Relaxed surfaces of Sc2RhSb (Fm-3m)

Miller indices refer to the conventional cell with roughly a = 6.7 Å. A slab's termination, or an adsorbate's site, needn't be the most stable one. Unless it was free, the lattice is the bulk crystal's, which may come from another functional.

A (111) slab (4 Rh, 4 Sb and 8 Sc atoms), relaxed in r2SCAN with the first 6 atoms held:
16
Lattice="4.7948 0 0 -2.3974 4.1524 0 0 0 29.5811" pbc="T T F"
Sb 2.397 1.384 12.344
Sc 0 0 13.322
Rh 0 2.768 14.301
Sc 2.397 1.384 15.28
Sb 0 0 16.259
Sc 0 2.768 17.237
Sb 0 2.768 7.539
Sc 0 0 8.059
Sc 2.397 1.384 9.451
Rh 0 0 10.667
Sc 0 2.768 10.995
Rh 2.397 1.384 17.862
Sc 0 0 19.158
Sc 2.397 1.384 20.862
Rh 0 0 21.495
Sb 0 2.768 21.776

A (110) slab (7 Rh, 7 Sb and 14 Sc atoms), relaxed in r2SCAN with the first 12 atoms held:
28
Lattice="4.7948 0 0 0 6.7809 0 0 0 29.2845" pbc="T T F"
Rh 0 0 12.245
Sc 2.397 1.695 12.245
Sb 0 3.39 12.245
Sc 2.397 5.086 12.245
Sb 2.397 0 14.642
Sc 0 1.695 14.642
Rh 2.397 3.39 14.642
Sc 0 5.086 14.642
Rh 0 0 17.04
Sc 2.397 1.695 17.04
Sb 0 3.39 17.04
Sc 2.397 5.086 17.04
Sb 0 3.39 7.036
Sc 2.397 1.647 7.419
Sc 2.397 5.134 7.419
Rh 0 0 7.875
Sb 2.397 0 9.804
Sc 0 1.789 9.759
Sc 0 4.992 9.759
Rh 2.397 3.39 10.322
Rh 2.397 3.39 18.963
Sb 2.397 0 19.481
Sc 0 1.789 19.526
Sc 0 4.992 19.526
Rh 0 0 21.41
Sc 2.397 1.647 21.866
Sc 2.397 5.134 21.866
Sb 0 3.39 22.248

A (331) slab (14 Rh, 14 Sb and 28 Sc atoms), relaxed in r2SCAN with the first 22 atoms held:
56
Lattice="4.7948 0 0 0 20.9002 0 0 0 25.7895" pbc="T T F"
Sc 2.397 6.05 10.95
Sc 0 16.5 10.95
Sb 0 4.4 11.339
Sb 2.397 14.85 11.339
Sc 2.397 2.75 11.728
Sc 0 13.2 11.728
Rh 0 1.1 12.117
Rh 2.397 11.55 12.117
Sc 0 9.9 12.506
Sc 2.397 20.35 12.506
Sb 2.397 8.25 12.895
Sb 0 18.7 12.895
Sc 0 6.6 13.284
Sc 2.397 17.05 13.284
Rh 2.397 4.95 13.673
Rh 0 15.4 13.673
Sc 0 3.3 14.061
Sc 2.397 13.75 14.061
Sb 2.397 1.65 14.45
Sb 0 12.1 14.45
Sc 0 0 14.839
Sc 2.397 10.45 14.839
Sb 2.397 1.428 7.838
Sb 0 17.815 7.847
Sb 2.397 6.512 7.935
Rh 0 20.727 8.031
Sc 2.397 19.408 8.187
Sc 0 4.825 8.43
Sc 0 8.066 8.6
Sc 2.397 16.075 8.699
Sb 0 11.03 9.182
Rh 2.397 3.71 9.382
Sc 2.397 12.77 9.379
Rh 0 14.35 9.475
Sc 0 1.891 9.623
Sc 2.397 9.597 10.321
Sc 0 19.803 10.268
Rh 2.397 17.779 10.782
Rh 0 7.737 11.036
Rh 0 8.763 14.754
Rh 2.397 19.621 15.007
Sc 2.397 6.903 15.469
Sc 0 17.597 15.522
Sc 0 14.609 16.167
Rh 0 2.151 16.315
Sc 2.397 3.73 16.41
Rh 2.397 12.79 16.407
Sb 0 5.47 16.608
Sc 2.397 0.425 17.09
Sc 0 8.434 17.189
Sc 0 11.675 17.36
Sc 2.397 17.992 17.603
Rh 0 16.673 17.759
Sb 2.397 9.988 17.854
Sb 0 19.586 17.942
Sb 2.397 15.072 17.951
